Relaxed structures: I4/mmm In(001) on I4/mmm TiAl3(101)

8 cells of In(001) on 5 of TiAl3(101), with [1-10] along [10-1]; the film is strained by +2.0% and +0.1% in the plane and −2.0% along its normal. The learned potential PET-MAD placed the film on the substrate, for up to three pairs of terminations. DFT then relaxed up to 6 Å on each side of the interface, with the rest of the substrate held and the rest of the film rigid, and the same atoms of each slab alone.

The interface (Al60In40Ti20), relaxed in r2SCAN+rVV10:
120
Lattice="0 9.3611 0 -9.5391 4.6806 0 0 0 38.4" pbc="T T F"
Al -5.727 3.541 7.289
Al -1.911 3.541 7.289
Al -7.635 8.221 7.289
Al -3.819 8.221 7.289
Al -0.004 8.221 7.289
Al -0.003 1.861 8.032
Al -5.726 6.541 8.032
Al -1.911 6.541 8.032
Al -7.634 11.222 8.032
Al -3.818 11.222 8.032
Ti -7.633 4.689 8.868
Ti -3.818 4.689 8.868
Ti -0.002 4.689 8.868
Ti -5.726 9.369 8.868
Ti -1.91 9.369 8.868
Al -1.91 2.728 9.798
Al -7.634 7.408 9.798
Al -3.818 7.408 9.798
Al -0.003 7.408 9.798
Al -5.726 12.089 9.798
Al -0.002 0.776 10.638
Al -5.725 5.457 10.638
Al -1.909 5.456 10.638
Al -7.633 10.137 10.638
Al -3.817 10.137 10.638
Al -3.818 3.524 11.5
Al -0.003 3.524 11.5
Al -5.726 8.204 11.5
Al -1.91 8.204 11.5
Al -7.634 12.885 11.5
Ti -1.908 1.57 12.364
Ti -7.631 6.251 12.364
Ti -3.816 6.251 12.364
Ti 0 6.251 12.364
Ti -5.724 10.931 12.364
Al -5.724 4.299 13.235
Al -1.908 4.299 13.235
Al -7.631 8.98 13.235
Al -3.816 8.98 13.235
Al 0 8.98 13.235
Al -3.816 2.348 14.106
Al 0 2.348 14.106
Al -5.724 7.028 14.106
Al -1.908 7.028 14.106
Al -7.631 11.709 14.106
Al -7.631 5.078 14.98
Al -3.821 5.079 14.968
Al -0.001 5.086 14.958
Al -5.721 9.761 14.968
Al -1.912 9.757 14.983
Ti -5.726 3.133 15.846
Ti -1.914 3.132 15.844
Ti -7.622 7.814 15.845
Ti -3.808 7.813 15.847
Ti -9.533 12.5 15.851
Al -9.531 5.853 16.726
Al -5.705 5.862 16.726
Al -1.903 5.871 16.706
Al -3.822 10.544 16.725
Al -7.624 10.55 16.702
Al -9.538 8.605 17.525
Al -7.623 3.938 17.614
Al -3.831 3.939 17.576
Al -5.7 8.614 17.578
Al -1.903 8.619 17.615
Al -1.911 1.943 18.438
Al -7.617 6.628 18.441
Al -9.533 11.305 18.447
Al -3.793 6.623 18.467
Al -5.737 11.297 18.465
Ti -1.868 4.65 19.27
Ti -7.667 9.331 19.261
Ti -9.532 4.677 19.429
Ti -5.708 4.672 19.421
Ti -3.828 9.357 19.416
Al -9.528 7.426 20.041
Al -3.838 2.761 20.062
Al -5.693 7.43 20.08
Al -1.876 7.414 20.129
Al -7.635 12.096 20.131
In -1.971 1.241 21.406
In -0.03 5.238 21.434
In -7.578 5.885 21.427
In -3.439 5.319 21.5
In -6.229 9.918 21.573
In -5.684 3.451 22.216
In -3.823 8.213 22.194
In -0.01 8.22 22.268
In -2.487 3.426 23.784
In -0.026 1.542 23.936
In -7.082 8.056 23.863
In -4.779 5.894 24.209
In -4.761 10.569 24.224
In -9.518 10.345 24.317
In -7.426 3.643 24.465
In -2.123 8.385 24.484
In -2.366 1.314 26.583
In -4.75 3.654 26.583
In -7.135 5.995 26.583
In -2.366 5.995 26.583
In -9.52 8.335 26.583
In -4.75 8.335 26.583
In -7.135 10.675 26.583
In -9.52 13.015 26.583
In -7.134 3.649 28.892
In -2.365 3.649 28.892
In -9.519 5.989 28.892
In -4.749 5.989 28.892
In -7.134 8.329 28.892
In -2.365 8.329 28.892
In -9.519 10.67 28.892
In -4.749 10.67 28.892
In -2.364 1.313 31.203
In -4.749 3.653 31.203
In -7.134 5.993 31.203
In -2.364 5.993 31.203
In -9.519 8.333 31.203
In -4.749 8.333 31.203
In -7.134 10.674 31.203
In -9.519 13.014 31.203

The strained slab of I4/mmm In(001) alone (In40), relaxed in r2SCAN+rVV10:
40
Lattice="0 9.3611 0 -9.5391 4.6806 0 0 0 22.4" pbc="T T F"
In -2.376 1.262 6.428
In -4.761 3.603 6.428
In -7.145 5.943 6.428
In -2.376 5.943 6.428
In -9.53 8.283 6.428
In -4.761 8.283 6.428
In -7.145 10.623 6.428
In -9.53 12.964 6.428
In -7.145 3.603 8.775
In -2.376 3.603 8.775
In -9.53 5.943 8.775
In -4.761 5.943 8.775
In -7.145 8.283 8.775
In -2.376 8.283 8.775
In -9.53 10.623 8.775
In -4.761 10.623 8.775
In -2.375 1.26 11.209
In -4.76 3.6 11.209
In -7.144 5.94 11.209
In -2.375 5.94 11.209
In -9.529 8.28 11.209
In -4.76 8.28 11.209
In -7.144 10.621 11.209
In -9.529 12.961 11.209
In -7.144 3.595 13.518
In -2.374 3.595 13.518
In -9.528 5.935 13.518
In -4.759 5.935 13.518
In -7.144 8.275 13.518
In -2.374 8.275 13.518
In -9.528 10.615 13.518
In -4.759 10.615 13.518
In -2.374 1.258 15.828
In -4.758 3.599 15.828
In -7.143 5.939 15.828
In -2.374 5.939 15.828
In -9.528 8.279 15.828
In -4.758 8.279 15.828
In -7.143 10.619 15.828
In -9.528 12.96 15.828

The interface (Al60In40Ti20), relaxed in r2SCAN+rVV10:
120
Lattice="0 9.3611 0 -9.5391 4.6806 0 0 0 38.4" pbc="T T F"
Al -0.001 0.334 7.152
Al -5.724 5.015 7.152
Al -1.909 5.015 7.152
Al -7.632 9.695 7.152
Al -3.817 9.695 7.152
Ti -3.817 3.157 7.941
Ti -0.002 3.157 7.941
Ti -5.725 7.838 7.941
Ti -1.91 7.838 7.941
Ti -7.633 12.518 7.941
Al -1.907 1.221 8.763
Al -7.631 5.902 8.763
Al -3.815 5.902 8.763
Al 0 5.902 8.763
Al -5.723 10.582 8.763
Al -5.724 3.915 9.697
Al -1.908 3.916 9.697
Al -7.631 8.596 9.697
Al -3.816 8.596 9.697
Al 0 8.596 9.697
Al -3.818 1.968 10.536
Al -0.003 1.968 10.536
Al -5.726 6.649 10.536
Al -1.91 6.649 10.536
Al -7.634 11.329 10.536
Ti -7.631 4.698 11.416
Ti -3.816 4.698 11.416
Ti 0 4.698 11.416
Ti -5.724 9.378 11.416
Ti -1.908 9.378 11.416
Al -1.908 2.744 12.273
Al -7.631 7.424 12.273
Al -3.816 7.424 12.273
Al 0 7.424 12.273
Al -5.724 12.105 12.273
Al 0 0.792 13.144
Al -5.724 5.473 13.144
Al -1.908 5.473 13.144
Al -7.631 10.153 13.144
Al -3.816 10.153 13.144
Al -3.816 3.521 14.015
Al 0 3.522 14.015
Al -5.724 8.202 14.015
Al -1.908 8.202 14.015
Al -7.631 12.883 14.015
Ti -1.905 1.58 14.885
Ti -7.631 6.258 14.884
Ti -3.815 6.256 14.886
Ti 0.001 6.256 14.884
Ti -5.723 10.94 14.883
Al -5.721 4.304 15.766
Al -1.903 4.303 15.763
Al -7.625 8.988 15.761
Al -3.812 8.996 15.764
Al -9.538 13.668 15.761
Al -3.814 2.369 16.63
Al -9.532 7.051 16.631
Al -5.718 7.056 16.62
Al -1.907 7.054 16.617
Al -7.632 11.731 16.628
Al -7.636 5.077 17.484
Al -3.814 5.069 17.481
Al -9.533 9.757 17.488
Al -5.727 9.766 17.493
Al -1.897 9.766 17.491
Ti -5.726 3.125 18.408
Ti -1.897 3.121 18.412
Ti -7.604 7.805 18.391
Ti -3.808 7.808 18.383
Ti -0.017 7.803 18.38
Al -5.7 5.854 19.15
Al -9.508 5.892 19.2
Al -1.918 5.855 19.151
Al -7.645 10.571 19.197
Al -3.809 10.58 19.191
Al -7.641 4.064 20.078
Al -3.81 4.095 20.112
Al -9.524 8.746 20.094
Al -5.683 8.813 20.118
Al -1.918 8.813 20.108
In -1.862 2.185 21.288
In -3.806 6.621 21.294
In -7.371 6.738 21.274
In -0.246 6.726 21.273
In -5.778 11.551 21.295
In -9.274 4.776 22.359
In -3.817 9.406 22.396
In -7.89 9.455 22.386
In -5.527 6.214 23.79
In -2.008 6.226 23.763
In -5.28 3.288 23.982
In -2.267 3.305 23.984
In -8.638 7.161 24.411
In -8.457 11.939 24.398
In -1.723 9.393 24.577
In -5.903 9.453 24.599
In -1.409 2.434 26.752
In -8.563 4.774 26.752
In -3.793 4.774 26.752
In -6.178 7.114 26.752
In -1.409 7.114 26.752
In -8.563 9.454 26.752
In -3.793 9.454 26.752
In -6.178 11.795 26.752
In -3.792 2.428 29.062
In -6.177 4.769 29.062
In -1.407 4.769 29.062
In -8.562 7.109 29.062
In -3.792 7.109 29.062
In -6.177 9.449 29.062
In -1.407 9.449 29.062
In -8.562 11.789 29.062
In -1.407 2.432 31.372
In -8.562 4.772 31.372
In -3.792 4.772 31.372
In -6.177 7.113 31.372
In -1.407 7.113 31.372
In -8.562 9.453 31.372
In -3.792 9.453 31.372
In -6.177 11.793 31.372
